Relaxed surfaces of Pd (Fm-3m)

Miller indices refer to the conventional cell with roughly a = 3.9 Å. A slab's termination, or an adsorbate's site, needn't be the most stable one. Unless it was free, the lattice is the bulk crystal's, which may come from another functional.

A (111) slab (Pd7), relaxed in PBEsol:
7
Lattice="2.7403 0 0 -1.3701 2.3731 0 0 0 27.7044" pbc="T T F"
Pd 0 0 7.147
Pd 0 1.582 9.39
Pd 1.37 0.791 11.619
Pd 0 0 13.852
Pd 0 1.582 16.086
Pd 1.37 0.791 18.315
Pd 0 0 20.557

A (100) slab (Pd8), relaxed in PBEsol:
8
Lattice="2.7403 0 0 0 2.7403 0 0 0 27.8436" pbc="T T F"
Pd 0 0 7.172
Pd 1.37 1.37 9.078
Pd 0 0 11.013
Pd 1.37 1.37 12.952
Pd 0 0 14.891
Pd 1.37 1.37 16.83
Pd 0 0 18.765
Pd 1.37 1.37 20.671

A (331) slab (Pd18), relaxed in PBEsol:
18
Lattice="2.7403 0 0 1.3701 5.9722 0 0 0 29.3939" pbc="T T F"
Pd 2.74 0.06 7.252
Pd 1.37 2.231 8.023
Pd 2.74 4.374 8.866
Pd 2.74 0.624 9.839
Pd 1.37 2.847 10.691
Pd 2.74 5.028 11.592
Pd 2.74 1.261 12.47
Pd 1.37 3.46 13.365
Pd 2.74 5.659 14.259
Pd 2.74 1.885 15.135
Pd 1.37 4.084 16.029
Pd 1.37 0.311 16.924
Pd 2.74 2.516 17.802
Pd 1.37 4.696 18.703
Pd 1.37 0.947 19.555
Pd 2.74 3.17 20.528
Pd 1.37 5.313 21.371
Pd 1.37 1.512 22.142

A (211) slab (Pd20), relaxed in PBEsol:
20
Lattice="2.7403 0 0 0 6.7122 0 0 0 29.3098" pbc="T T F"
Pd 0 6.636 7.261
Pd 1.37 4.425 7.943
Pd 0 2.211 8.639
Pd 1.37 6.706 9.565
Pd 0 4.442 10.304
Pd 1.37 2.225 11.084
Pd 0 6.704 11.904
Pd 1.37 4.466 12.671
Pd 0 2.235 13.469
Pd 1.37 6.711 14.269
Pd 0 4.476 15.041
Pd 1.37 2.24 15.841
Pd 0 0.009 16.639
Pd 1.37 4.483 17.406
Pd 0 2.249 18.226
Pd 1.37 0.033 19.006
Pd 0 4.481 19.745
Pd 1.37 2.264 20.671
Pd 0 0.05 21.367
Pd 1.37 4.551 22.049
